Relaxed point defects in CsAlSi2Sb4Se12 (P-42c)

Each is one defect in a periodic cell, named by the atoms that it adds and removes. Nearby atoms may have rearranged, and its site needn't be the most stable one. Unless it was free, the lattice is the bulk crystal's, which may come from another functional.

Al in place of one Cs atom (Al5Cs3Sb16Se48Si8, charge +2), loosely relaxed in r2SCAN+rVV10:
80
Lattice="0 10.6828 -10.2766 10.6828 0 -10.2766 -10.6828 0 -10.2766" pbc="T T T"
Se 1.675 9.711 -27.125
Sb 2.327 7.868 -25.466
Se 4.207 9.433 -24.567
Se -1.047 9.064 -24.384
Cs 0.053 5.28 -23.201
Si 5.247 8.039 -23.105
Se -3.694 8.842 -22.201
Se 3.778 6.613 -22.07
Se 0.742 8.914 -21.746
Se 6.301 9.439 -21.637
Al -0.031 0.131 -20.619
Sb 2.586 2.859 -20.592
Sb -2.261 7.384 -20.482
Sb 2.726 8.156 -20.26
Sb -7.717 8.363 -20.212
Se 1.331 6.039 -19.555
Se -1.452 4.238 -19.319
Se 9.035 9.709 -19.251
Se -2.137 9.731 -19.2
Se 1.391 1.309 -19.062
Se -4.281 6.699 -19.055
Se 6.716 6.859 -19.106
Se 4.156 3.684 -18.714
Si 2.683 5.218 -17.882
Si -7.997 5.311 -17.912
Si -2.891 5.301 -17.892
Se 6.814 4.053 -17.011
Se 4.034 6.804 -16.981
Se -1.603 1.158 -16.876
Se 1.539 9.561 -16.891
Se -6.618 6.733 -16.8
Se -4.212 3.874 -16.735
Se -1.448 6.518 -16.603
Se 9.572 6.632 -16.574
Se 1.226 4.261 -16.427
Sb 7.816 8.357 -15.773
Sb -3.02 8.386 -15.598
Al -0.01 0.034 -15.473
Sb 2.79 2.333 -15.531
Al -0.018 10.654 -15.408
Sb -2.329 2.924 -15.178
Sb 2.357 7.793 -15.236
Sb 8.301 2.893 -15.135
Se 6.303 1.403 -14.399
Se 4.288 9.38 -14.352
Se -4.112 1.242 -14.257
Se 6.703 6.453 -14.287
Se -1.097 9.041 -14.01
Se 0.911 1.614 -13.911
Se 3.761 4.115 -13.863
Se -3.953 6.655 -13.874
Se -6.79 3.809 -13.664
Si 5.278 7.767 -13.097
Si 5.289 2.761 -12.855
Cs 0.01 5.502 -12.863
Si -5.153 2.557 -12.722
Se 6.742 4.142 -11.765
Se 9.546 1.744 -11.732
Se 3.894 6.617 -11.737
Se -3.983 4.179 -11.609
Se 1.253 9.242 -11.623
Se -1.626 1.465 -11.537
Se 4.216 1.337 -11.409
Se -5.827 1.006 -11.113
Al -3.498 0.147 -10.685
Sb 2.341 2.934 -10.567
Sb -2.395 7.925 -10.646
Al -0.195 0.014 -10.196
Sb 7.689 2.383 -10.082
Sb -3.087 2.833 -9.548
Se -1.107 4.417 -9.206
Se 1.367 6.455 -9.137
Se 1.453 1.137 -8.937
Se 4.002 3.799 -8.743
Cs 5.298 0.015 -7.768
Si -2.461 5.558 -7.741
Se -1.589 1.131 -6.523
Se 1.31 4.209 -6.159
Sb 2.919 2.32 -5.339
Se 1.134 1.503 -3.707

Al in place of one Cs atom (Al5Cs3Sb16Se48Si8, charge +1, atomic moments summing to 0.6 μB), loosely relaxed in r2SCAN+rVV10:
80
Lattice="0 10.6828 -10.2766 10.6828 0 -10.2766 -10.6828 0 -10.2766" pbc="T T T"
Se 1.552 9.528 -26.993
Al 0.033 10.65 -25.531
Sb 2.422 7.718 -25.423
Se 4.334 9.273 -24.577
Se -1.148 9.054 -24.162
Cs 0.09 5.217 -23.182
Se 3.999 6.471 -21.956
Se 1.255 8.909 -22.033
Se 6.42 9.345 -21.668
Se -4.431 9.305 -21.374
Sb -2.491 7.545 -20.843
Al 0.233 10.646 -20.805
Sb 2.297 2.889 -20.68
Sb 3.005 8.207 -20.289
Sb -7.942 8.316 -20.198
Se -1.28 4.32 -19.484
Se 1.27 6.442 -19.431
Se -1.564 9.603 -19.407
Se 1.561 1.033 -19.111
Se 8.988 9.667 -19.117
Se -4.086 6.763 -18.983
Se 3.939 3.854 -18.885
Se 6.591 6.878 -18.923
Si -2.648 5.318 -17.943
Si 2.563 5.377 -17.874
Si 7.994 5.414 -17.887
Se -6.678 6.732 -16.976
Se -4.038 3.848 -16.892
Se 1.536 9.578 -16.883
Se 3.992 6.806 -16.815
Se -1.535 1.099 -16.69
Se 6.566 4.029 -16.748
Se -1.296 6.481 -16.536
Se 1.221 4.263 -16.403
Se 9.408 6.471 -16.447
Sb 2.923 2.38 -15.666
Sb -2.999 8.299 -15.678
Sb 7.825 8.396 -15.663
Sb 8.295 2.809 -15.182
Sb -2.397 2.886 -15.096
Sb 2.273 7.86 -15.145
Se -4.33 1.305 -14.264
Se 6.377 1.269 -14.344
Se 4.136 9.533 -14.292
Se -1.167 9.107 -14.068
Se -6.903 4.063 -13.976
Se 1.191 1.588 -13.936
Se 3.905 4.091 -13.922
Se -3.828 6.539 -13.912
Se 6.734 6.76 -13.897
Si -5.45 2.724 -12.862
Si 5.383 2.707 -12.887
Si 5.207 8.101 -12.921
Cs -0.061 5.397 -12.807
Si -5.302 7.891 -12.822
Se 6.854 4.121 -11.85
Se -1.095 1.505 -11.793
Se -3.943 4.063 -11.766
Se 9.576 1.624 -11.693
Se 3.891 6.713 -11.72
Se 1.008 9.061 -11.652
Se 4.363 1.316 -11.391
Se -6.448 1.357 -11.325
Al -2.767 0.391 -10.61
Sb 2.46 2.907 -10.625
Sb -2.405 7.796 -10.434
Al 10.618 0.012 -10.262
Sb 7.781 2.444 -10.071
Sb -3.735 2.775 -9.516
Se 1.212 6.303 -9.216
Se -1.518 4.136 -9.1
Se 1.657 1.07 -9.009
Se 4.063 3.852 -8.798
Cs 5.364 0.051 -7.732
Si 2.62 5.263 -7.74
Se -1.676 1.077 -6.649
Se 1.209 4.159 -6.328
Sb 2.845 2.338 -5.444
Al -0.084 0.001 -5.221
Se 1.044 1.569 -3.799

Si in place of one Se atom (Al4Cs4Sb16Se47Si9, charge -2), loosely relaxed in r2SCAN+rVV10:
80
Lattice="0 10.6828 -10.2766 10.6828 0 -10.2766 -10.6828 0 -10.2766" pbc="T T T"
Se 1.674 9.639 -27.192
Al 0.034 10.662 -25.759
Sb 2.418 7.824 -25.528
Se 4.299 9.411 -24.646
Se -1.012 9.003 -24.389
Cs -0.05 5.382 -23.195
Si -5.231 8.092 -23.054
Se 3.824 6.557 -22.204
Se 1.028 9.064 -21.918
Se 6.388 9.363 -21.685
Se -4.072 9.42 -21.62
Sb 2.215 3.369 -20.719
Sb -2.116 7.778 -20.738
Al 0.023 0.127 -20.578
Sb 2.665 7.897 -20.261
Sb -7.752 8.372 -20.276
Si 1.045 5.871 -19.65
Se -1.282 4.209 -19.507
Se 1.462 1.395 -19.178
Se 9.08 9.635 -19.21
Se -3.929 6.819 -19.084
Se 6.6 6.821 -19.089
Se -1.593 9.666 -19.084
Se 4.045 3.921 -18.956
Cs 5.141 10.426 -18.093
Si -2.596 5.33 -18.011
Si 7.965 5.338 -18.017
Si -7.956 5.356 -18.004
Si 2.506 5.299 -17.931
Se -6.548 6.813 -16.956
Se -4.017 3.933 -16.89
Se 6.573 3.917 -16.881
Se -1.589 1.093 -16.833
Se 3.977 6.728 -16.814
Se 1.581 9.537 -16.769
Se 9.366 6.412 -16.569
Se -1.208 6.433 -16.548
Se 1.253 4.152 -16.366
Sb -2.851 8.285 -15.724
Sb 7.786 8.298 -15.696
Sb 2.916 2.352 -15.589
Sb -2.356 2.879 -15.167
Sb 8.257 2.948 -15.121
Sb 2.419 7.813 -15.055
Se -4.227 1.271 -14.37
Se 6.383 1.337 -14.273
Se 4.334 9.432 -14.277
Se 1.148 1.451 -13.968
Se -6.738 3.986 -13.968
Se -3.886 6.625 -13.977
Se -1.11 9.075 -14.014
Se 6.838 6.649 -13.888
Se 3.839 4.074 -13.845
Cs -0.029 5.31 -12.854
Si -5.361 7.988 -12.889
Si -5.32 2.582 -12.818
Si 5.302 2.699 -12.778
Se -3.841 4.079 -11.869
Se -1.094 1.607 -11.666
Se 9.48 1.609 -11.731
Se 6.723 4.062 -11.65
Se 3.983 6.695 -11.706
Se 1.159 9.172 -11.654
Se 4.188 1.261 -11.392
Se -6.288 1.317 -11.287
Sb -2.382 7.809 -10.554
Sb 2.371 2.913 -10.515
Al 0.016 0.019 -10.239
Sb -2.971 2.394 -10.1
Sb 7.698 2.274 -10.001
Se -1.328 4.256 -9.177
Se 1.343 6.434 -9.201
Se 1.595 1.148 -8.842
Se 4.097 3.892 -8.798
Cs -5.343 0.132 -7.772
Se -1.63 1.151 -6.483
Se 1.346 4.289 -6.253
Sb 2.909 2.348 -5.412
Al -0.007 0.018 -5.113
Se 1.097 1.637 -3.743

Si in place of one Se atom (Al4Cs4Sb16Se47Si9, charge -1, atomic moments summing to 0.4 μB), loosely relaxed in r2SCAN+rVV10:
80
Lattice="0 10.6828 -10.2766 10.6828 0 -10.2766 -10.6828 0 -10.2766" pbc="T T T"
Se 1.66 9.62 -27.154
Al 0.033 10.681 -25.737
Sb 2.399 7.822 -25.477
Se 4.277 9.41 -24.605
Se -1.059 9.045 -24.375
Cs -0.023 5.372 -23.228
Si -5.286 8.055 -23.109
Se 3.866 6.568 -22.142
Se 1.043 9.047 -21.943
Se -4.188 9.434 -21.664
Se 6.395 9.379 -21.667
Sb 2.32 3.116 -20.795
Sb -2.315 7.806 -20.796
Al 0.003 0.071 -20.573
Sb 2.748 8.034 -20.271
Sb -7.776 8.356 -20.287
Si 1.28 5.858 -19.752
Se -1.261 4.339 -19.479
Se 1.542 1.242 -19.189
Se 9.059 9.621 -19.195
Se 6.575 6.813 -19.079
Se -1.607 9.628 -19.134
Se 4.059 3.825 -18.964
Se -4.028 6.849 -19.045
Cs 5.217 10.517 -18.067
Si -7.983 5.346 -17.995
Si -2.635 5.397 -17.986
Si 7.958 5.354 -18.006
Si 2.586 5.26 -17.908
Se -4.017 3.941 -16.9
Se 6.582 3.913 -16.884
Se -6.593 6.799 -16.919
Se -1.566 1.128 -16.834
Se 4.021 6.719 -16.822
Se 1.568 9.513 -16.792
Se 9.367 6.438 -16.575
Se -1.238 6.469 -16.526
Se 1.283 4.165 -16.366
Sb -2.883 8.324 -15.683
Sb 7.773 8.312 -15.704
Sb 2.927 2.348 -15.571
Sb -2.36 2.894 -15.164
Sb 8.275 2.929 -15.146
Sb 2.4 7.778 -15.094
Se -4.24 1.283 -14.37
Se 6.406 1.334 -14.267
Se 4.29 9.41 -14.31
Se 1.146 1.476 -13.954
Se -6.759 4.028 -13.987
Se -1.131 9.111 -13.995
Se -3.876 6.636 -13.947
Se 6.815 6.638 -13.922
Se 3.849 4.067 -13.824
Si -5.337 2.63 -12.861
Si -5.353 8 -12.864
Si 5.336 2.703 -12.775
Cs -0.011 5.316 -12.807
Se -3.869 4.072 -11.831
Se -1.091 1.624 -11.661
Se 9.541 1.654 -11.686
Se 6.771 4.101 -11.696
Se 3.94 6.678 -11.735
Se 1.116 9.12 -11.664
Se -6.39 1.321 -11.375
Se 4.262 1.279 -11.345
Sb 2.379 2.884 -10.503
Sb -2.402 7.794 -10.539
Al 0.015 0.004 -10.268
Sb -2.929 2.406 -10.056
Sb 7.777 2.402 -9.98
Se -1.327 4.284 -9.178
Se 1.324 6.428 -9.194
Se 1.621 1.086 -8.858
Se 4.078 3.875 -8.772
Cs -5.358 0.081 -7.712
Se -1.627 1.131 -6.518
Se 1.307 4.27 -6.26
Sb 2.903 2.358 -5.428
Al -0.011 0.003 -5.133
Se 1.111 1.605 -3.76

Si in place of one Sb atom (Al4Cs4Sb15Se48Si9, charge +1), relaxed in r2SCAN+rVV10:
80
Lattice="0 10.6828 -10.2766 10.6828 0 -10.2766 -10.6828 0 -10.2766" pbc="T T T"
Se 1.627 9.557 -27.075
Sb 2.352 7.707 -25.466
Se 4.182 9.352 -24.514
Se -1.012 9.051 -24.271
Cs -0.228 5.159 -23.233
Si -5.331 8.04 -23.117
Si 5.376 8.076 -23.074
Se 1.505 9.354 -22.004
Se 4.116 6.576 -21.723
Se -4.228 9.42 -21.66
Se 6.494 9.446 -21.654
Sb 2.314 2.871 -20.853
Sb -2.418 7.727 -20.87
Si 2.37 7.682 -20.928
Al 0.009 0.014 -20.511
Sb -7.773 8.301 -20.293
Se -1.326 4.304 -19.452
Se 1.214 6.687 -19.316
Se 4.025 4.005 -19.198
Se -1.443 9.382 -19.173
Se 1.623 1.122 -19.124
Se -4.08 6.829 -19.061
Se 6.678 6.818 -19.059
Se 9.101 9.584 -19.118
Si -7.969 5.337 -17.99
Si -2.724 5.351 -17.972
Si 2.735 5.422 -18.006
Cs -5.357 10.634 -17.979
Cs 5.288 10.627 -18.026
Se 6.582 3.872 -16.987
Se -4.102 3.887 -16.893
Se -6.583 6.789 -16.895
Se 4.109 6.847 -16.906
Se -1.624 1.106 -16.808
Se 1.61 9.574 -16.785
Se 1.294 4.351 -16.598
Se -1.348 6.406 -16.477
Se 9.396 6.382 -16.493
Sb 2.9 2.457 -15.728
Sb 7.848 8.316 -15.65
Sb -2.923 8.309 -15.616
Al 0.006 0.011 -15.426
Al -0.024 10.662 -15.416
Sb 8.224 2.83 -15.239
Sb -2.398 2.909 -15.158
Sb 2.412 7.799 -15.131
Se 6.31 1.284 -14.369
Se -4.277 1.299 -14.304
Se 4.278 9.428 -14.303
Se 1.09 1.682 -14.084
Se 3.866 4.116 -13.951
Se -1.091 9.047 -13.996
Se -6.818 4.073 -13.865
Se -3.922 6.619 -13.855
Se 6.803 6.649 -13.92
Si 5.301 2.705 -12.879
Si -5.343 2.678 -12.827
Cs 0.032 5.354 -12.836
Se -3.842 4.038 -11.754
Se 6.793 4.073 -11.813
Se 3.918 6.63 -11.761
Se 1.127 9.118 -11.657
Se -1.073 1.524 -11.645
Se 9.557 1.596 -11.645
Se -6.434 1.306 -11.354
Se 4.241 1.325 -11.408
Sb 2.378 2.929 -10.523
Sb -2.319 7.813 -10.528
Al 0.055 0.006 -10.178
Sb -2.854 2.363 -9.989
Sb 7.754 2.416 -10.019
Se -1.251 4.256 -9.173
Se 1.313 6.41 -9.172
Se 1.642 1.146 -8.83
Se 4.09 3.89 -8.799
Si -2.656 5.332 -7.717
Se -1.679 0.993 -6.569
Se 1.321 4.266 -6.249
Sb 2.896 2.387 -5.354
Se 1.021 1.646 -3.766

Sb in place of one Se atom (Al4Cs4Sb17Se47Si8, charge -1), relaxed in r2SCAN+rVV10:
80
Lattice="0 10.6828 -10.2766 10.6828 0 -10.2766 -10.6828 0 -10.2766" pbc="T T T"
Se 1.628 9.605 -27.122
Al -0.002 10.656 -25.696
Sb 2.432 7.82 -25.464
Se 4.344 9.417 -24.663
Se -1.065 9.009 -24.322
Cs -0.074 5.293 -23.295
Si -5.272 8.033 -23.068
Se 3.9 6.673 -22.112
Se 1.122 9.231 -22.005
Se 6.491 9.416 -21.713
Se -4.156 9.387 -21.622
Sb 2.355 3.066 -20.809
Sb -2.169 7.783 -20.748
Al 0.014 0.043 -20.567
Sb -7.768 8.315 -20.281
Sb 2.837 8.264 -20.324
Sb 1.001 6.172 -19.783
Se -1.331 4.072 -19.359
Se 1.527 1.237 -19.175
Se 9.085 9.611 -19.166
Se -1.604 9.703 -19.151
Se -3.942 6.792 -19.077
Se 6.595 6.831 -19.08
Se 4.034 3.867 -18.978
Si -7.971 5.341 -17.988
Si -2.663 5.282 -17.958
Si 7.963 5.361 -17.998
Cs 5.26 10.579 -18.015
Si 2.545 5.283 -17.949
Se 6.575 3.918 -16.89
Se 3.999 6.737 -16.893
Se -6.574 6.802 -16.931
Se -1.639 1.076 -16.779
Se -4.099 3.912 -16.826
Se 1.622 9.564 -16.814
Se 9.366 6.442 -16.56
Se -1.243 6.367 -16.518
Se 1.259 4.166 -16.411
Sb -2.842 8.268 -15.724
Sb 7.764 8.297 -15.662
Sb 2.9 2.332 -15.616
Sb 8.268 2.923 -15.163
Sb -2.396 2.88 -15.125
Sb 2.409 7.796 -15.125
Se -4.277 1.282 -14.294
Se 6.404 1.314 -14.304
Se 4.316 9.39 -14.29
Se -1.065 9.051 -14.053
Se 1.102 1.533 -13.981
Se -3.847 6.625 -13.952
Se -6.81 4.04 -13.889
Se 3.859 4.056 -13.889
Se 6.81 6.609 -13.904
Si -5.288 8.032 -12.887
Si -5.359 2.641 -12.801
Si 5.326 2.688 -12.82
Cs -0.003 5.329 -12.849
Se -3.93 4.102 -11.771
Se 9.512 1.571 -11.716
Se -1.131 1.673 -11.69
Se 6.759 4.056 -11.698
Se 3.941 6.638 -11.726
Se 1.134 9.104 -11.663
Se 4.237 1.274 -11.392
Se -6.385 1.295 -11.309
Sb 2.404 2.929 -10.541
Sb -2.364 7.798 -10.531
Al 0.008 0.086 -10.294
Sb 7.712 2.269 -10.035
Sb -2.944 2.416 -10.043
Se -1.324 4.279 -9.162
Se 1.316 6.406 -9.181
Se 1.575 1.194 -8.865
Se 4.098 3.891 -8.786
Cs -5.337 0.051 -7.741
Se -1.611 1.136 -6.524
Se 1.324 4.267 -6.249
Sb 2.916 2.376 -5.378
Al 0.01 0.003 -5.155
Se 1.1 1.603 -3.747

Sb in place of one Cs atom (Al4Cs3Sb17Se48Si8, charge +4), loosely relaxed in r2SCAN+rVV10:
80
Lattice="0 10.6828 -10.2766 10.6828 0 -10.2766 -10.6828 0 -10.2766" pbc="T T T"
Se 1.444 9.624 -27.132
Sb 2.449 7.725 -25.509
Se 4.199 9.376 -24.566
Se -0.915 9.043 -24.288
Cs 0.028 5.405 -23.174
Si -5.257 8.103 -22.98
Se 3.849 6.567 -22.076
Se 1.111 9.049 -21.707
Se 6.387 9.35 -21.685
Se -4.385 9.605 -21.463
Sb 2.43 3.082 -20.929
Sb -2.499 8.053 -20.656
Sb -7.746 8.285 -20.293
Sb 3.017 8.207 -20.209
Se -1.301 4.295 -19.572
Se 1.426 6.284 -19.406
Se 1.223 1.45 -19.195
Se 9.073 9.566 -19.207
Se -4.092 6.799 -19.104
Se 6.605 6.83 -18.982
Se 4.064 3.619 -18.933
Se -1.257 9.601 -18.69
Si -2.692 5.299 -18.059
Si -7.948 5.385 -18.062
Si 8.038 5.378 -17.958
Cs 5.476 10.681 -17.986
Si 2.753 5.232 -17.894
Sb 3.321 0.62 -17.849
Se -4.126 3.861 -17.007
Se -6.566 6.893 -17.011
Se 6.625 3.877 -16.912
Se 1.87 9.385 -16.89
Se -1.605 1.207 -16.776
Se 4.21 6.56 -16.771
Se -1.329 6.359 -16.573
Se 1.189 4.258 -16.513
Se 9.417 6.403 -16.456
Sb -2.953 8.232 -15.744
Sb 7.864 8.3 -15.561
Al 0.196 10.464 -15.596
Sb 2.711 2.47 -15.51
Al -0.096 0.14 -15.314
Sb -2.508 2.993 -15.149
Sb 2.533 7.689 -15.094
Se 6.292 1.063 -14.593
Se -4.307 1.297 -14.305
Se 4.388 9.349 -14.305
Se -1.093 9.073 -14.169
Se 4.072 4.041 -14.012
Se -6.856 4.047 -13.901
Se -3.888 6.592 -13.941
Se 1.087 1.574 -13.809
Se 7.034 6.754 -13.601
Si 5.432 2.494 -12.998
Si -5.364 7.953 -12.871
Si -5.403 2.65 -12.824
Cs -0.093 5.4 -12.796
Se 6.986 3.902 -12.102
Se 1.252 9.126 -11.764
Se 9.764 1.63 -11.728
Se -3.98 4.024 -11.684
Se 4.041 6.61 -11.686
Se -6.617 1.25 -11.458
Se -1.201 1.405 -11.499
Se 4.334 1.266 -11.44
Sb 2.49 2.928 -10.585
Sb -2.447 7.732 -10.537
Al -0.052 10.535 -10.411
Sb 7.863 2.358 -10.157
Al 0.168 0.077 -10.068
Sb -2.953 2.413 -9.902
Se -1.292 4.302 -9.172
Se 1.279 6.464 -9.181
Se 4.163 4 -8.901
Se 1.871 1.178 -8.826
Se -1.18 1.02 -6.938
Se 1.377 4.306 -6.312
Sb 2.99 2.423 -5.518
Sb -2.474 2.63 -5.063
Se 1.077 1.568 -4.024

Sb in place of one Cs atom (Al4Cs3Sb17Se48Si8, charge +2), loosely relaxed in r2SCAN+rVV10:
80
Lattice="0 10.6828 -10.2766 10.6828 0 -10.2766 -10.6828 0 -10.2766" pbc="T T T"
Se 1.667 9.691 -27.288
Sb 2.526 7.878 -25.484
Se 4.397 9.452 -24.657
Se -0.965 9.043 -24.524
Cs -0.158 5.451 -23.209
Si -5.246 7.976 -23.147
Se 3.869 6.616 -22.179
Se 1.127 9.03 -22.032
Se -4.228 9.381 -21.676
Se 6.407 9.384 -21.657
Sb -2.374 7.788 -20.741
Al 0.067 10.629 -20.596
Sb 2.907 8.259 -20.381
Sb -7.612 8.195 -20.216
Se 1.34 6.305 -19.567
Se -1.329 4.326 -19.427
Se 1.286 1.538 -19.278
Se -1.537 9.602 -19.164
Se 4.044 3.716 -19.116
Se 6.586 6.715 -19.131
Se 9.054 9.49 -19.117
Se -4.047 6.903 -18.937
Si 2.683 5.292 -18.039
Cs 5.271 10.641 -17.979
Si -7.965 5.264 -17.889
Si -2.676 5.405 -17.916
Se 6.611 3.792 -17.001
Se 4.077 6.718 -16.96
Se -1.577 1.234 -16.888
Se -4.068 3.95 -16.821
Se -6.531 6.691 -16.813
Se 1.616 9.566 -16.752
Se 1.242 4.261 -16.572
Se 9.371 6.354 -16.606
Se -1.234 6.439 -16.481
Sb 7.799 8.251 -15.778
Sb 2.869 2.542 -15.575
Sb -2.816 8.354 -15.62
Al -0.006 0.09 -15.548
Al 0.034 10.653 -15.295
Sb 8.288 2.876 -15.208
Sb 2.422 7.739 -15.165
Sb -2.38 2.929 -15.121
Se -4.199 1.224 -14.327
Se 6.37 1.331 -14.329
Se 4.324 9.327 -14.346
Se 1.217 1.474 -14.011
Se 6.901 6.602 -13.956
Se 3.944 4.166 -13.89
Se -3.821 6.612 -13.91
Se -0.993 9.001 -13.913
Se -6.758 3.967 -13.81
Si -5.289 8.003 -12.894
Si -5.258 2.556 -12.812
Si 5.376 2.696 -12.808
Cs 0.039 5.352 -12.765
Se 4.007 6.561 -11.759
Se -1.017 1.563 -11.714
Se -3.874 3.958 -11.702
Se 6.808 4.095 -11.723
Se 9.56 1.574 -11.564
Se 1.307 9.122 -11.575
Se -6.451 1.17 -11.393
Se 4.258 1.314 -11.392
Sb -8.193 3.026 -10.922
Sb -2.419 7.738 -10.573
Sb 2.395 2.889 -10.445
Al -0.07 10.537 -10.275
Sb -2.795 2.257 -9.993
Sb 7.744 2.431 -9.938
Se -1.24 4.216 -9.2
Se 1.375 6.412 -9.071
Se 1.672 1.006 -8.886
Se 4.097 3.8 -8.679
Sb -7.208 0.86 -7.764
Si -2.692 5.266 -7.788
Se -1.554 1.025 -6.466
Se 1.301 4.218 -6.158
Sb 2.879 2.319 -5.315
Se 1.076 1.64 -3.632

Sb in place of one Cs atom (Al4Cs3Sb17Se48Si8, charge +3, atomic moments summing to 0.6 μB), loosely relaxed in r2SCAN+rVV10:
80
Lattice="0 10.6828 -10.2766 10.6828 0 -10.2766 -10.6828 0 -10.2766" pbc="T T T"
Se 1.447 9.609 -27.116
Sb 2.5 7.763 -25.448
Se 4.3 9.433 -24.635
Se -0.985 9.015 -24.329
Cs -0.051 5.379 -23.182
Si -5.241 8.014 -23.096
Se 3.877 6.607 -22.133
Se 1.159 9.056 -21.855
Se 6.397 9.397 -21.677
Se -4.227 9.438 -21.612
Sb 2.494 3.038 -20.947
Sb -2.391 7.806 -20.742
Al 0.095 10.671 -20.439
Sb 2.979 8.209 -20.264
Sb -7.688 8.268 -20.318
Se -1.295 4.255 -19.46
Se 1.407 6.256 -19.471
Se 1.245 1.452 -19.186
Se 9.071 9.575 -19.192
Se -4.067 6.796 -19.042
Se 6.604 6.825 -19.038
Se -1.331 9.391 -18.952
Se 4.081 3.634 -18.931
Si -2.709 5.302 -17.992
Si -7.971 5.367 -18.009
Si 2.735 5.239 -17.927
Sb 3.328 0.587 -17.836
Se -6.561 6.849 -16.955
Se -4.138 3.861 -16.931
Se 6.67 3.909 -16.93
Se 1.734 9.449 -16.901
Se -1.595 1.209 -16.778
Se 4.155 6.617 -16.824
Se 9.443 6.459 -16.559
Se 1.205 4.239 -16.524
Se -1.316 6.347 -16.519
Sb -2.909 8.274 -15.744
Sb 7.826 8.298 -15.673
Al 0.109 10.586 -15.556
Sb 2.741 2.467 -15.497
Al -0.111 0.121 -15.307
Sb -2.493 2.971 -15.117
Sb 2.468 7.739 -15.141
Se 6.448 1.206 -14.437
Se -4.286 1.263 -14.286
Se 4.351 9.358 -14.321
Se -1.076 9.092 -14.129
Se 4.053 4.074 -13.994
Se -3.857 6.629 -13.933
Se 6.91 6.627 -13.878
Se 1.084 1.569 -13.817
Se -6.827 4.012 -13.844
Si 5.458 2.597 -12.911
Si -5.322 8.009 -12.889
Si -5.357 2.613 -12.791
Cs -0.063 5.426 -12.801
Se 6.889 4.034 -11.871
Se 4.008 6.581 -11.753
Se 9.71 1.653 -11.68
Se -3.949 4.014 -11.68
Se 1.259 9.137 -11.73
Se -1.212 1.411 -11.56
Se -6.502 1.205 -11.372
Se 4.311 1.292 -11.437
Sb 2.44 2.913 -10.566
Sb -2.437 7.764 -10.558
Al -0.059 10.557 -10.391
Sb 7.824 2.372 -10.072
Sb -2.914 2.396 -9.894
Se -1.263 4.316 -9.219
Se 1.31 6.485 -9.157
Se 1.74 1.134 -8.862
Se 4.104 3.944 -8.841
Cs 5.399 0.01 -7.714
Si -2.635 5.381 -7.734
Se -1.345 1.157 -6.76
Se 1.346 4.294 -6.253
Sb 2.968 2.41 -5.457
Sb -2.342 2.801 -4.999
Se 1.16 1.522 -3.871

Sb in place of one Cs atom (Al4Cs3Sb17Se48Si8, charge +1, atomic moments summing to 0.6 μB), loosely relaxed in r2SCAN+rVV10:
80
Lattice="0 10.6828 -10.2766 10.6828 0 -10.2766 -10.6828 0 -10.2766" pbc="T T T"
Se 1.312 9.334 -27.193
Sb 2.488 7.737 -25.353
Se 4.298 9.474 -24.691
Se -1.042 9.064 -24.392
Cs -0.136 5.368 -23.12
Se 3.872 6.644 -22.213
Se 1.115 9.064 -22.004
Se -4.25 9.349 -21.652
Se 6.406 9.399 -21.706
Sb 2.519 3.002 -20.989
Sb -2.356 7.801 -20.734
Al 0.049 10.674 -20.581
Sb 2.914 8.269 -20.38
Sb -7.609 8.195 -20.239
Se 1.326 6.362 -19.542
Se -1.28 4.26 -19.392
Se 1.265 1.427 -19.189
Se 9.07 9.521 -19.218
Se -1.581 9.654 -19.167
Se 4.11 3.839 -19.111
Se 6.624 6.779 -19.126
Se -4.012 6.856 -18.942
Si 2.717 5.325 -18.052
Cs 5.28 10.638 -17.984
Si -7.995 5.301 -17.911
Si -2.638 5.365 -17.915
Se 6.66 3.857 -16.996
Se 4.103 6.777 -16.976
Se -6.577 6.765 -16.851
Se -1.609 1.158 -16.841
Se -4.067 3.935 -16.838
Se 1.625 9.564 -16.774
Se 1.344 4.219 -16.595
Se 9.405 6.439 -16.588
Se -1.21 6.418 -16.479
Sb 3.076 2.483 -15.685
Sb 7.784 8.285 -15.723
Sb -2.783 8.365 -15.685
Al -0.037 0.095 -15.425
Al 0.057 10.668 -15.317
Sb 8.3 2.908 -15.19
Sb 2.439 7.736 -15.186
Sb -2.4 2.907 -15.119
Se -4.247 1.246 -14.307
Se 6.364 1.384 -14.306
Se 4.333 9.327 -14.331
Se 1.304 1.515 -14.088
Se 6.888 6.588 -13.954
Se -3.862 6.661 -13.983
Se -0.983 9.001 -13.95
Se -6.774 4.005 -13.841
Se 3.879 4.156 -13.8
Si 5.419 7.951 -12.862
Si -5.316 8.052 -12.948
Si -5.291 2.612 -12.807
Si 5.363 2.757 -12.78
Cs 0.097 5.309 -12.828
Se -3.855 4.023 -11.758
Se 3.981 6.535 -11.784
Se -0.994 1.633 -11.707
Se 6.811 4.126 -11.664
Se 9.564 1.62 -11.647
Se 1.357 9.156 -11.632
Se 4.298 1.324 -11.355
Se -6.389 1.219 -11.342
Sb -2.416 7.749 -10.631
Sb 2.407 2.889 -10.468
Al -0.053 10.589 -10.371
Sb -2.804 2.335 -10.016
Sb 7.773 2.401 -9.962
Se -1.227 4.283 -9.223
Se 1.344 6.408 -9.121
Se 1.673 1.027 -8.879
Se 4.076 3.838 -8.682
Si -2.648 5.337 -7.776
Sb -7.453 0.112 -7.743
Se -1.539 1.068 -6.462
Se 1.293 4.243 -6.17
Sb 2.904 2.352 -5.348
Se 1.145 1.606 -3.655
